Relaxed structures: ReTa on amorphous ZrO2

The learned potential PET-MAD made the oxide and the electrode by melting and quenching. DFT then relaxed the atoms toward forces of 0.1 eV/Å.

A periodic stack of oxide and electrode (O84Re37Ta37Zr42), relaxed in r2SCAN:
200
Lattice="10.5 0 0 0 10.5 0 0 0 26.3419" pbc="T T T"
Zr 4.813 6.229 0.041
O 8.733 1.292 0.129
O 3.231 4.842 0.147
O 6.769 5.644 0.237
Zr 3.446 2.707 0.391
Zr 4.046 9.646 0.525
O 3.392 7.59 0.664
Zr 9.666 9.575 0.657
Zr 1.544 6.272 0.829
O 8.356 7.792 0.914
Zr 10.123 2.776 1.002
O 0.399 0.733 1.329
Zr 6.995 1.335 1.369
O 3.55 0.884 1.527
O 5.334 3.081 1.54
O 0.579 4.619 1.456
O 0.451 7.929 1.476
O 8.126 3.146 1.787
O 5.401 8.935 1.869
O 8.018 10.111 1.935
Zr 6.842 4.742 2.096
O 5.145 6.104 2.124
O 2.698 3.018 2.357
O 2.736 9.254 2.433
Zr 7.276 8.23 2.568
O 2.402 6.285 2.705
Zr 1.887 0.692 2.755
Zr 4.102 7.646 3.019
O 7.851 6.189 3.105
O 0.166 2.665 3.211
O 6.093 1.222 3.29
Zr 4.531 2.754 3.526
Zr 1.488 4.354 3.483
Zr 1.096 7.938 3.519
O 0.625 9.966 3.812
O 6.054 4.116 3.934
O 0.195 5.999 3.858
O 8.658 8.412 4.064
O 5.786 7.895 4.206
O 8.695 0.969 4.4
O 3.054 1.315 4.369
O 3.348 4.289 4.516
O 2.772 7.91 4.662
Zr 9.007 6.44 4.811
O 8.686 4.413 5.096
Zr 6.771 0.919 5.192
Zr 9.776 2.637 5.15
Zr 9.708 9.868 5.323
O 1.028 3.674 5.418
O 0.207 7.983 5.464
O 5.24 2.278 5.57
O 5.216 10.129 5.815
Zr 6.659 4.215 5.94
Zr 3.63 0.803 6.225
O 7.238 6.379 6.156
O 7.729 9.73 6.199
O 7.784 2.424 6.333
Zr 6.008 8.22 6.268
O 10.462 1.103 6.365
Zr 2.839 4.278 6.482
Zr 2.062 7.984 6.699
O 2.066 10.056 6.71
O 1.647 5.917 6.77
O 4.13 7.586 6.771
O 4.822 4.709 6.924
O 2.985 2.425 7.274
Ta 0.439 10.478 8.091
Ta 8.318 9.793 8.165
Ta 7.654 6.432 8.265
Ta 7.759 2.485 8.4
Ta 0.757 5.816 8.558
Ta 4.458 7.208 8.727
Ta 5.574 4.297 8.839
Re 9.768 7.776 9.026
Re 3.183 2.017 9.245
Ta 3.928 9.937 9.448
Re 6.636 8.468 9.506
Ta 8.915 4.665 9.907
Re 6.782 0.529 9.951
Re 1.762 8.192 10.138
Re 9.576 1.737 10.248
Ta 1.129 3.596 10.159
Re 1.444 0.627 10.281
Ta 2.963 5.779 10.508
Re 6.042 5.975 10.666
Ta 9.435 9.638 10.891
Ta 6.865 2.971 11.032
Re 4.121 3.465 10.97
Re 0.235 6.287 11.29
Re 8.308 7.098 11.293
Re 4.39 8.16 11.29
Ta 4.781 0.723 11.655
Re 9.735 3.445 12.226
Re 6.877 9.132 12.204
Re 2.213 9.782 12.284
Re 7.898 1.008 12.384
Ta 2.204 2.221 12.393
Re 7.366 4.908 12.7
Re 1.963 4.797 12.797
Ta 4.661 5.968 13.014
Re 2.254 7.303 12.959
Ta 5.275 3.02 13.37
Ta 10.205 8.344 13.374
Ta 0.09 0.777 13.573
Re 9.674 5.729 13.553
Re 4.66 8.862 13.703
Re 7.117 7.285 13.847
Re 3.543 0.851 14.133
Re 6.157 0.411 14.316
Ta 8.154 2.744 14.495
Re 0.491 3.411 14.492
Re 8.548 10 14.767
Re 2.327 9.134 14.862
Ta 3.303 4.296 15.273
Ta 6.426 5.028 15.278
Ta 1.146 6.441 15.541
Re 8.886 7.316 15.739
Ta 4.304 7.033 15.753
Re 1.995 1.53 15.922
Ta 5.261 2.48 16.011
Re 6.509 8.719 16.002
Re 0.209 9.479 15.975
Re 9.315 4.734 16.214
Ta 9.888 1.597 16.532
Ta 7.28 0.728 16.763
Ta 4.307 10.265 16.773
Re 1.105 3.898 16.952
Ta 2.12 8.527 17.456
Ta 7.625 3.429 17.623
Ta 7.166 6.585 17.601
Ta 5.078 4.776 17.882
Ta 9.104 9.088 17.877
Re 3.072 2.628 17.989
Ta 2.532 5.72 18.046
Re 4.57 7.901 18.149
Re 1.198 0.548 18.25
Ta 5.546 1.645 18.637
Re 10.07 3.137 18.728
Zr 9.951 6.043 18.784
Ta 6.523 9.437 18.869
O 6.283 3.641 19.289
Ta 8.584 1.001 19.387
O 7.878 6.016 19.512
O 9.919 8.071 19.45
O 1.412 6 19.699
O 4.197 5.346 19.848
Zr 3.291 10.151 19.861
O 2.78 2.968 20.03
O 1.457 0.702 20.4
O 4.714 1.182 20.545
Zr 6.07 6.837 20.457
Zr 0.263 9.49 20.63
O 10.17 2.854 20.748
O 7.555 2.041 20.82
Zr 4.646 3.445 20.818
Zr 8.241 4.085 20.848
O 6.469 8.933 20.793
Zr 2.871 6.752 20.935
O 2.229 8.684 20.945
O 8.88 10.348 21.246
Zr 6.465 0.53 21.567
Zr 1.53 2.666 21.607
O 6.287 4.872 21.625
O 9.453 5.466 21.71
O 4.66 7.195 21.93
O 3.246 4.104 22.206
O 5.524 2.481 22.6
O 0.147 8.904 22.682
O 2.042 6.464 22.77
O 2.125 1.312 22.951
O 8.31 3.501 22.998
O 5.019 10.23 23.041
O 0.924 3.892 23.338
Zr 8.811 9.656 23.279
O 7.249 8.278 23.433
O 7.357 0.672 23.506
Zr 9.66 5.077 23.638
Zr 5.066 8.29 23.563
Zr 6.18 4.317 23.653
O 9.995 0.885 23.952
Zr 2.694 4.742 24.055
Zr 1.296 7.909 24.081
O 7.619 5.614 24.151
O 4.712 5.682 24.294
O 3.229 8.491 24.347
Zr 5.173 1.34 24.356
Zr 8.522 2.162 24.548
O 9.737 6.986 24.465
Zr 1.43 0.881 24.726
O 3.993 3.089 24.731
O 6.6 2.794 25.04
O 1.5 6.136 25.163
Zr 7.803 7.322 25.304
O 8.695 9.303 25.303
O 3.446 0.628 25.384
O 9.562 3.661 25.481
O 5.694 7.957 25.544
O 0.916 9.516 25.455
O 1.496 2.457 26.062
O 5.776 0.511 26.291

A periodic stack of oxide and electrode (O84Re37Ta37Zr42), relaxed in r2SCAN:
200
Lattice="10.5 0 0 0 10.5 0 0 0 26.3447" pbc="T T T"
Zr 7.224 0.696 0.021
O 5.65 6.809 0.041
Zr 2.082 2.96 0.138
O 8.47 6.847 0.057
O 8.297 9.441 0.151
Zr 7.006 5.385 0.368
O 2.753 1.043 0.776
Zr 9.363 2.939 0.795
O 5.461 1.286 1.107
O 0.666 4.372 1.208
O 3.178 6.695 1.231
O 0.432 1.886 1.334
O 0.24 6.877 1.483
Zr 9.259 8.357 1.54
Zr 2.47 8.701 1.551
O 0.607 9.486 1.607
O 7.997 1.614 1.681
O 8.5 4.567 1.813
O 3.388 3.506 1.968
O 5.978 4.995 2.194
O 4.069 9.748 2.22
Zr 3.96 1.553 2.42
Zr 4.016 5.468 2.677
O 8.071 7.358 2.78
Zr 0.292 0.59 2.912
Zr 0.32 5.462 2.943
O 9.03 9.816 3.08
O 2.233 0.744 3.345
O 6.419 9.767 3.469
Zr 7.437 4.676 3.596
O 2.449 8.407 3.624
Zr 7.594 0.966 3.669
O 9.434 1.991 3.732
O 2.166 5.56 3.798
O 4.701 7.015 3.822
Zr 4.53 9.038 4.078
O 9.489 4.607 4.306
O 10.485 7.116 4.293
O 4.562 1.325 4.383
O 6.989 2.855 4.367
Zr 7.743 8.494 4.441
O 1.437 3.023 4.771
O 4.625 4.447 4.757
O 7.431 6.182 4.968
O 0.445 0.53 5.086
Zr 1.866 7.392 5.197
Zr 2.472 1.024 5.424
O 8.14 10.478 5.369
Zr 10.114 2.746 5.529
O 5.968 8.337 5.598
Zr 2.683 4.415 5.736
O 3.521 9.548 5.874
Zr 5.436 2.727 5.954
Zr 9.401 6.15 5.961
Zr 5.559 6.182 6.147
O 0.897 5.574 6.192
O 3.372 6.413 6.27
O 8.827 8.146 6.278
O 3.389 2.568 6.398
Zr 9.944 9.956 6.6
O 6.559 4.321 6.725
O 1.057 8.475 6.697
O 5.899 0.814 6.918
O 9.279 4.274 6.912
O 9.347 1.551 7.076
Ta 5.343 9.174 7.404
Ta 2.421 9.939 7.796
Ta 7.629 0.691 8.06
Ta 0.571 4.679 8.139
Re 2.433 2.924 8.222
Ta 7.852 4.927 8.311
Ta 8.092 8.015 8.319
Ta 3.411 5.9 8.448
Re 5.259 4.136 8.481
Ta 0.105 1.73 8.743
Ta 1.132 7.64 8.681
Ta 4.706 1.17 8.756
Re 5.776 7.055 8.943
Re 10.314 9.679 9.515
Ta 3.802 8.831 9.777
Re 6.651 9.782 9.924
Re 9.54 6.64 10.029
Re 2.334 0.741 10.134
Ta 6.74 2.498 10.329
Ta 3.876 3.374 10.588
Re 9.12 4.146 10.587
Re 6.496 5.246 10.618
Re 8.91 1.108 10.727
Ta 1.429 5.188 10.707
Re 3.608 6.536 11.135
Re 4.771 0.518 11.333
Re 0.674 2.644 11.261
Re 0.925 7.773 11.361
Ta 8.624 8.774 11.568
Re 0.589 0.019 12.025
Ta 5.717 8.234 12.178
Re 7.104 0.508 12.397
Ta 2.928 9.168 12.455
Re 2.784 1.424 12.651
Re 8.542 2.958 12.762
Re 5.243 5.411 12.768
Ta 7.866 6.355 12.772
Re 5.436 2.807 12.955
Ta 2.667 4.104 12.987
Ta 10.414 5.279 13.216
Re 10.3 8.151 13.6
Re 0.578 2.421 13.787
Re 2.883 6.681 13.751
Ta 9.473 0.421 14.076
Ta 4.936 0.15 14.157
Re 7.095 4.46 14.544
Ta 7.696 9.032 14.455
Re 7.195 1.625 14.765
Ta 1.612 10.25 14.826
Re 3.171 2.239 14.988
Ta 5.801 7.18 15.016
Re 4.368 4.616 15.103
Re 3.535 8.599 15.226
Re 1.511 4.505 15.327
Ta 8.911 6.309 15.612
Re 1.064 7.253 15.592
Ta 9.167 3.341 15.678
Re 5.448 2.511 16.296
Re 9.953 9.11 16.401
Re 6.017 9.951 16.578
Ta 0.947 1.971 16.725
Re 3.166 6.218 16.746
Re 3.562 0.453 16.772
Ta 8.305 0.73 16.898
Ta 6.098 5.248 16.869
Ta 7.653 8.129 17.448
Ta 0.336 4.961 17.506
Ta 3.214 3.517 17.594
Ta 1.809 8.949 17.734
Ta 4.637 8.047 17.803
Re 9.444 2.623 18.316
Ta 5.444 1.385 18.483
Ta 10.38 0.265 18.778
Re 2.475 0.878 18.912
O 0.685 5.696 19.395
O 8.083 8.107 19.399
O 2.963 4.026 19.537
Zr 2.799 6.134 19.497
O 4.291 7.797 19.82
O 1.625 8.02 19.765
Zr 9.996 7.626 19.947
O 5.896 2.753 19.982
O 8.798 3.141 20.184
Zr 6.281 8.587 20.309
O 9.881 9.853 20.416
O 9.057 5.931 20.708
Zr 2.93 9.405 20.699
Zr 10.357 4.327 20.84
Zr 4.034 2.848 20.85
O 2.74 1.153 21.105
O 7.156 10.242 21.255
Zr 7.292 2.977 21.542
O 3.837 5.213 21.542
O 6.692 7.108 21.614
O 4.769 9.453 21.63
O 1.022 5.882 22.076
O 9.657 8.054 22.13
Zr 8.975 10.14 22.238
O 5.596 1.901 22.341
O 0.889 3.239 22.358
O 1.788 9.397 22.463
O 8.957 4.183 22.617
O 6.242 4.386 22.557
O 8.253 1.645 22.739
Zr 8.518 6.239 22.7
Zr 5.22 6.274 22.787
O 3.39 2.952 22.925
Zr 2.027 1.135 23.039
Zr 5.817 10.494 22.99
O 10.493 0.691 23.118
Zr 2.421 4.737 23.145
Zr 1.07 7.633 23.269
O 2.983 6.87 23.372
O 7.561 9.457 23.715
O 3.737 0.326 23.861
Zr 9.783 2.601 23.873
O 7.108 6.369 24.107
O 9.932 6.544 24.13
O 5.126 7.947 24.107
Zr 5.282 3.195 24.227
O 4.414 5.143 24.357
O 6.014 1.275 24.768
O 1.224 2.148 24.792
O 1.874 4.834 25.179
O 1.435 7.462 25.316
Zr 6.975 8.128 25.278
O 9.67 4.099 25.432
Zr 3.694 7.087 25.394
O 8.814 1.722 25.524
O 3.859 2.655 25.544
O 6.661 3.812 25.642
Zr 4.213 0.408 25.851
Zr 0.197 5.889 25.927
O 5.848 9.648 25.986
O 3.323 8.992 26.06

A periodic stack of oxide and electrode (O84Re37Ta37Zr42), relaxed in r2SCAN:
200
Lattice="10.5 0 0 0 10.5 0 0 0 26.2614" pbc="T T T"
O 2.387 2.362 0.11
Zr 3.477 4.213 0.193
O 5.221 5.466 0.187
Zr 6.997 2.259 0.4
O 8.796 3.543 0.417
Zr 7.384 9.576 0.421
O 4.976 2.644 0.519
O 2.322 10.325 0.675
O 0.927 8.217 0.777
O 5.605 0.067 0.991
O 0.149 1.073 0.956
O 2.319 5.767 1.09
O 8.088 0.833 1.386
O 7.484 6.088 1.385
O 8.98 8.934 1.486
Zr 5.396 6.828 1.681
O 0.604 3.466 1.855
O 3.918 8.242 1.852
Zr 1.843 1.707 2.138
O 10.124 5.842 2.228
O 6.55 8.448 2.204
O 3.807 1.162 2.313
O 6.883 3.193 2.268
O 3.277 3.78 2.353
Zr 1.917 8.582 2.513
Zr 8.964 3.955 2.57
Zr 8.696 7.27 2.709
Zr 9.472 0.087 2.758
Zr 4.953 9.836 2.863
Zr 5.029 2.743 3.042
Zr 1.581 5.058 2.996
O 1.094 10.482 3.013
O 9.349 2.11 3.501
O 5.24 6.131 3.497
O 10.222 8.464 3.539
O 1.926 6.954 3.662
O 7.994 5.154 3.826
O 5.818 0.984 3.853
O 3.217 9.621 3.907
O 1.849 2.186 4.237
O 8.185 9.983 4.168
O 10.37 4.345 4.43
O 5.596 8.99 4.743
O 8.092 7.406 4.761
O 4.701 3.231 4.931
O 2.349 4.986 5.014
Zr 1.989 0.153 5.13
Zr 5.967 7.037 5.097
O 10.433 0.369 5.228
Zr 10.316 2.424 5.317
Zr 6.704 0.054 5.442
Zr 9.66 8.868 5.533
Zr 8.889 5.345 5.632
O 1.299 8.785 5.716
Zr 1.964 6.823 6.007
Zr 3.044 3.488 6.061
O 10.332 6.791 6.094
O 8.577 3.226 6.287
O 6.801 5.531 6.305
O 4.178 7.042 6.268
O 1.577 2.049 6.645
O 8.405 10.257 6.624
O 6.476 1.605 6.82
O 3.144 10.314 6.805
Zr 6.524 3.618 7.255
O 4.484 3.968 7.497
Ta 4.425 8.925 7.623
Ta 8.468 1.505 7.881
Ta 7.214 6.492 8.144
Ta 4.143 5.975 8.2
Ta 9.957 7.026 8.214
Ta 7.64 9.122 8.151
Re 5.833 0.471 8.516
Ta 1.131 2.837 8.515
Ta 1.871 10.446 8.45
Re 1.633 5.387 8.755
Ta 9.234 4.655 9.446
Re 9.992 9.353 9.437
Ta 2.395 7.861 9.496
Ta 4.074 3.587 9.619
Ta 7.113 2.9 10.059
Re 6.295 5.368 10.13
Ta 5.389 7.926 10.066
Ta 9.934 1.406 10.175
Re 3.923 10.085 10.208
Re 2.287 1.72 10.507
Ta 7.32 0.112 10.55
Re 8.151 7.731 10.783
Re 0.421 6.72 10.861
Re 1.097 4.014 11.048
Re 3.417 5.687 11.061
Re 5.044 1.667 11.262
Re 1.236 9.695 11.258
Re 9.219 9.705 12.093
Re 8.528 2.525 12.244
Ta 8.664 5.371 12.193
Ta 5.65 4.075 12.367
Re 5.935 6.786 12.386
Ta 3.067 7.995 12.428
Ta 3.137 0.427 12.719
Ta 0.592 1.563 12.731
Ta 5.803 9.47 12.657
Re 2.989 3.151 12.93
Re 1.362 5.616 13.057
Re 0.001 7.818 13.207
Re 10.343 3.755 13.811
Re 8.007 0.501 13.857
Ta 5.497 1.581 13.925
Re 3.886 5.592 13.856
Re 7.946 8.005 13.868
Re 0.951 9.905 14.32
Re 7.675 3.329 14.525
Re 5.066 7.804 14.684
Ta 6.555 5.652 14.815
Ta 9.463 5.832 14.984
Re 3.59 9.837 14.99
Re 2.582 1.771 15.263
Re 4.735 3.671 15.274
Ta 2.273 7.215 15.302
Ta 10.273 1.554 15.435
Re 6.202 9.953 15.532
Ta 1.736 4.229 15.637
Re 10.422 7.999 16.04
Re 8.734 9.85 15.986
Re 7.321 1.78 16.445
Re 7.131 7.734 16.534
Ta 9.474 3.695 16.836
Re 4.33 6.011 16.789
Ta 4.573 1.27 16.955
Ta 1.428 9.97 17.031
Ta 4.247 8.526 17.233
Re 3.424 3.574 17.517
Ta 6.45 4.132 17.466
Ta 0.677 5.982 17.621
Re 8.544 5.969 17.689
Re 9.498 0.721 17.906
Ta 1.045 2.401 18.102
Ta 6.747 10.129 18.309
Ta 9.283 8.48 18.351
O 2.814 9.288 18.534
O 4.977 0.658 19.038
Ta 6.312 7.594 19.065
O 6.495 3.559 19.432
Zr 3.488 5.942 19.51
O 1.49 6.264 19.497
O 3.359 3.954 19.643
Zr 4.819 2.582 19.828
O 0.571 2.353 20.141
Zr 7.7 5.052 20.214
O 10.201 8.62 20.179
Zr 4.053 9.504 20.189
Zr 0.349 0.15 20.271
O 6.304 9.43 20.332
O 4.568 7.481 20.444
O 2.333 0.333 20.818
O 9.588 4.987 20.803
O 7.076 6.934 21.001
Zr 8.207 8.914 21.129
Zr 0.372 6.819 21.165
O 9.417 0.063 21.8
O 4.308 2.362 21.783
Zr 0.027 3.465 21.762
O 1.95 7.931 21.906
O 6.301 4.391 21.963
O 3.794 5.495 21.958
O 9.329 7.554 22.314
O 4.134 9.989 22.275
Zr 5.642 6.393 22.353
O 0.821 5.312 22.489
Zr 2.874 1.181 22.672
O 6.689 1.292 22.78
O 9.088 2.667 22.754
O 1.75 2.887 22.823
O 7.468 9.254 23.105
Zr 5.708 2.99 23.315
O 4.826 7.882 23.339
Zr 2.579 4.816 23.366
Zr 8.579 0.835 23.538
Zr 2.803 8.39 23.63
Zr 5.605 9.995 23.69
O 7.182 6.244 23.794
O 1.963 10.343 24.059
O 4.392 1.355 24.175
Zr 8.776 7.808 24.242
O 4.105 3.985 24.417
O 0.617 8.146 24.543
O 2.611 6.547 24.574
O 10.274 1.394 24.739
O 6.869 3.562 24.955
O 4.324 9.502 25.14
O 9.1 9.664 25.121
O 6.995 0.63 25.179
O 1.327 4.44 25.304
O 9.396 6.201 25.414
Zr 7.344 5.497 25.68
O 7.154 7.847 25.679
Zr 0.633 10.023 25.667
Zr 0.929 6.528 25.887
Zr 0.192 2.859 26.062
Zr 3.942 0.75 26.208

A periodic stack of oxide and electrode (O84Re37Ta37Zr42), relaxed in r2SCAN:
200
Lattice="10.5 0 0 0 10.5 0 0 0 25.8379" pbc="T T T"
Zr 0.176 7.465 0.042
Zr 3.438 9.598 0.012
O 6.019 4.095 0.124
O 8.066 0.291 0.208
Zr 7.672 5.469 0.181
Zr 7.238 8.959 0.164
O 8.591 3.324 0.311
O 2.167 6.08 0.268
Zr 6.848 2.132 0.375
Zr 4.274 6.013 0.512
O 10.406 1.591 1.065
O 8.498 7.524 1.165
O 3.837 7.981 1.243
O 0.499 4.062 1.321
O 10.362 9.451 1.442
O 2.653 0.107 1.543
O 5.318 1.743 1.729
O 3.524 4.52 1.772
O 6.192 9.363 1.988
O 8.026 4.886 2.133
O 5.637 6.374 2.119
O 0.522 6.964 2.067
O 7.731 1.935 2.328
Zr 1.646 5.304 2.31
Zr 9.285 3.245 2.368
Zr 0.991 0.553 2.515
Zr 4.11 2.765 2.97
Zr 4.827 8.038 3.045
Zr 9.576 8.19 3.008
Zr 6.521 0.54 3.276
O 2.195 2.122 3.375
Zr 6.749 5.405 3.602
O 10.149 1.913 3.722
O 10.489 4.595 3.701
O 5.303 4.07 3.913
O 8.24 9.612 3.859
O 8.103 6.993 3.979
O 3.101 7.521 4.003
O 0.423 9.726 4.011
O 4.88 1.304 4.247
O 2.626 4.565 4.302
O 5.629 9.395 4.502
O 5.565 6.792 4.72
Zr 1.058 3.265 4.802
O 8.04 4.301 4.81
O 10.475 7.309 4.8
O 7.557 1.33 5.009
Zr 9.424 0.441 5.257
Zr 1.67 8.309 5.378
Zr 7.216 8.307 5.4
Zr 3.95 5.656 5.487
O 2.84 10.08 5.469
Zr 9.445 5.676 5.558
O 0.612 1.652 6.016
Zr 4.72 0.03 6.13
Zr 6.926 3.022 6.104
O 0.43 4.492 6.336
O 5.372 4.479 6.408
O 2.371 6.646 6.351
O 7.835 6.694 6.497
O 8.572 9.39 6.455
O 5.436 1.805 6.762
O 5.789 8.688 7.003
Ta 1.685 0.216 7.07
Re 9.928 1.923 7.747
Ta 9.512 9.84 8.184
Re 10.332 5.042 8.309
Ta 5.101 4.652 8.364
Ta 7.801 6.214 8.393
Ta 2.425 6.522 8.364
Re 8.083 3.476 8.526
Re 6.041 1.624 8.704
Re 5.062 7.235 8.662
Re 6.281 9.646 8.715
Ta 2.173 3.656 8.922
Re 1.768 9.007 9.008
Ta 3.811 0.115 9.082
Re 10.274 7.359 9.491
Ta 1.025 1.173 9.612
Re 8.244 1.054 9.988
Re 10.034 3.268 10.264
Re 4.046 2.507 10.353
Re 6.444 3.565 10.488
Ta 7.71 8.413 10.485
Re 3.704 5.351 10.555
Re 8.67 5.306 10.804
Re 10.211 9.598 10.839
Re 6.082 6.31 10.947
Re 4.471 8.438 10.85
Ta 1.009 5.486 10.965
Ta 5.854 0.304 11.481
Ta 2.553 0.308 11.571
Ta 1.939 7.949 11.588
Re 2.026 3.15 11.771
Ta 10.27 1.468 12.101
Re 9.352 7.294 12.33
Ta 7.551 2.41 12.496
Re 4.792 4.093 12.64
Re 8.267 10.11 12.696
Re 7.133 5.154 12.988
Ta 9.894 4.152 13.073
Re 4.27 1.698 13.236
Ta 3.832 6.559 13.201
Ta 4.026 9.466 13.315
Ta 6.645 7.987 13.4
Ta 0.594 9.728 13.412
Ta 0.824 6.419 13.841
Re 1.624 1.832 14.152
Re 2.576 4.146 14.18
Re 9.339 1.299 14.607
Ta 6.471 0.333 14.673
Re 2.147 8.374 14.911
Re 8.553 6.15 14.995
Ta 9.101 8.78 15.045
Ta 7.72 3.421 15.193
Ta 5.492 5.51 15.219
Re 4.519 2.913 15.543
Re 4.703 8.225 15.528
Re 3.623 0.251 15.573
Ta 0.031 4.426 15.801
Re 2.822 5.996 15.968
Ta 0.839 0.155 16.208
Re 0.368 7.251 16.513
Re 7.082 7.812 16.524
Re 8.475 0.463 16.877
Ta 1.887 2.869 16.929
Re 6.906 5.127 17.233
Re 9.03 3.09 17.413
Ta 6.394 2.103 17.527
Ta 5.598 9.825 17.644
Ta 2.416 8.681 17.654
Ta 4.612 6.919 17.85
Ta 3.556 1.123 17.896
Ta 4.428 4.068 17.915
Ta 9.594 8.923 18.069
Ta 9.287 5.876 18.16
Ta 1.787 5.396 18.335
O 0.838 3.126 18.796
Zr 0.53 0.993 19.112
O 2.617 7.12 19.29
O 0.717 9.408 19.307
O 6.972 2.23 19.483
Zr 7.136 7.729 19.492
O 2.629 0.919 19.71
O 6.085 9.659 19.654
Zr 7.838 0.423 19.763
O 0.118 5.773 19.781
O 5.168 7.138 19.819
O 7.943 5.942 19.872
O 4.885 4.119 19.984
Zr 7.017 4.15 20.151
O 2.331 4.573 20.278
O 8.63 8.975 20.329
Zr 0.884 7.746 20.385
Zr 4.138 9.949 20.509
O 9.509 1.534 20.618
Zr 3.423 2.705 20.58
Zr 0.323 3.84 20.789
Zr 3.942 5.844 20.79
O 2.472 9.078 21.186
O 8.83 4.051 21.442
O 4.354 1.148 21.689
O 1.598 2.39 21.692
O 7.303 0.312 21.919
O 6.549 3.152 21.972
O 5.542 5.874 22.146
O 2.739 6.764 22.177
O 0.181 8.546 22.159
O 5.031 9.021 22.235
Zr 8.368 2.089 22.536
O 3.668 3.872 22.451
O 0.592 5.041 22.454
O 8.134 7.153 22.613
Zr 8.69 9.142 22.609
Zr 9.129 5.46 23.085
Zr 2.151 8.617 23.161
Zr 5.531 0.327 23.406
Zr 5.594 7.415 23.437
O 9.36 0.411 23.474
Zr 2.612 2.018 23.492
Zr 5.553 3.874 23.601
O 9.554 3.246 23.694
Zr 2.271 5.501 23.794
O 3.172 10.455 23.792
O 6.904 9.119 23.887
O 7.37 4.934 23.988
O 1.013 7.034 24.049
O 6.947 1.893 24.132
O 4.503 2.162 24.247
O 4.311 5.435 24.404
O 3.754 7.932 24.408
O 0.999 1.38 24.628
O 1.924 3.68 24.584
O 9.264 8.668 24.822
O 9.582 5.72 25.166
O 1.369 9.194 25.189
Zr 10.102 0.007 25.38
Zr 0.126 3.102 25.361
O 6.263 7.032 25.434
O 5.319 10.236 25.409
